Relaxed structures: Fm-3m PbS(100) on I-42m Cu2HgSiTe4(001)

2 cells of PbS(100) on 1 of Cu2HgSiTe4(001), with [010] along [100]; the film is strained by +3.0% and +3.0% in the plane and −0.8% along its normal. The learned potential PET-MAD placed the film on the substrate, for up to three pairs of terminations. DFT then relaxed up to 6 Å on each side of the interface, with the rest of the substrate held and the rest of the film rigid, and the same atoms of each slab alone.

The interface (8 Cu, 4 Hg, 16 Pb, 16 S, 4 Si and 16 Te atoms), relaxed in r2SCAN+rVV10:
64
Lattice="6.1213 0 0 0 6.1213 0 0 0 60.48" pbc="T T F"
Cu 3.059 0.046 7.866
Te 4.968 1.529 7.894
Te 1.196 4.625 7.894
Hg 3.053 3.045 9.392
Si 6.12 6.12 9.558
Te 1.426 1.411 11.118
Te 4.687 4.707 11.11
Cu 3.061 0 12.463
Cu 0 3.061 12.463
Te 4.463 1.659 13.814
Te 1.659 4.463 13.814
Hg 0 0 15.412
Si 3.061 3.061 15.412
Te 1.659 1.659 17.009
Te 4.463 4.463 17.009
Cu 3.061 0 18.36
Cu 0 3.061 18.36
Te 4.719 1.402 19.711
Te 1.402 4.719 19.711
Si 0 0 21.308
Hg 3.061 3.061 21.308
Te 1.402 1.402 22.906
Te 4.719 4.719 22.906
Cu 3.061 0 24.257
Cu 0 3.061 24.257
Te 4.486 1.643 25.608
Te 1.645 4.474 25.605
Si 3.055 3.052 27.17
Hg 6.067 6.054 27.262
Te 1.789 1.556 28.778
Te 4.335 4.478 28.836
Cu 5.978 2.815 29.792
Pb 2.83 2.449 31.939
S 5.705 2.373 31.993
Pb 5.951 5.688 31.987
S 2.601 5.765 32.073
S 2.773 2.592 34.836
S 5.751 5.539 34.784
Pb 2.754 5.636 34.815
Pb 5.76 2.641 34.891
Pb 2.712 2.593 37.861
S 5.772 2.593 37.861
S 2.712 5.653 37.861
Pb 5.772 5.653 37.861
S 2.712 2.593 40.811
Pb 5.772 2.593 40.811
Pb 2.712 5.653 40.811
S 5.772 5.653 40.811
Pb 2.712 2.593 43.76
S 5.772 2.593 43.76
S 2.712 5.653 43.76
Pb 5.772 5.653 43.76
S 2.712 2.593 46.71
Pb 5.772 2.593 46.71
Pb 2.712 5.653 46.71
S 5.772 5.653 46.71
S 5.798 2.544 49.841
Pb 2.717 2.587 49.807
S 2.738 5.604 49.841
Pb 5.778 5.648 49.807
S 2.784 2.454 52.561
Pb 5.719 2.701 52.592
S 5.845 5.514 52.561
Pb 2.658 5.762 52.592

The strained slab of Fm-3m PbS(100) alone (16 Pb and 16 S atoms), relaxed in r2SCAN+rVV10:
32
Lattice="6.1213 0 0 0 6.1213 0 0 0 34.56" pbc="T T F"
Pb 2.865 2.715 7
S 5.684 2.712 7.014
S 2.873 5.539 7.015
Pb 5.69 5.543 7
S 2.717 2.565 9.759
Pb 5.831 2.581 9.783
Pb 2.722 5.688 9.784
S 5.84 5.679 9.758
Pb 2.741 2.607 12.856
S 5.802 2.607 12.856
S 2.741 5.667 12.856
Pb 5.802 5.667 12.856
S 2.741 2.607 15.806
Pb 5.802 2.607 15.806
Pb 2.741 5.667 15.806
S 5.802 5.667 15.806
Pb 2.741 2.607 18.755
S 5.802 2.607 18.755
S 2.741 5.667 18.755
Pb 5.802 5.667 18.755
S 2.741 2.607 21.704
Pb 5.802 2.607 21.704
Pb 2.741 5.667 21.704
S 5.802 5.667 21.704
Pb 2.747 2.601 24.801
S 5.828 2.558 24.836
S 2.767 5.618 24.836
Pb 5.807 5.662 24.801
S 2.813 2.468 27.556
Pb 5.749 2.715 27.586
S 5.874 5.528 27.556
Pb 2.688 5.776 27.586
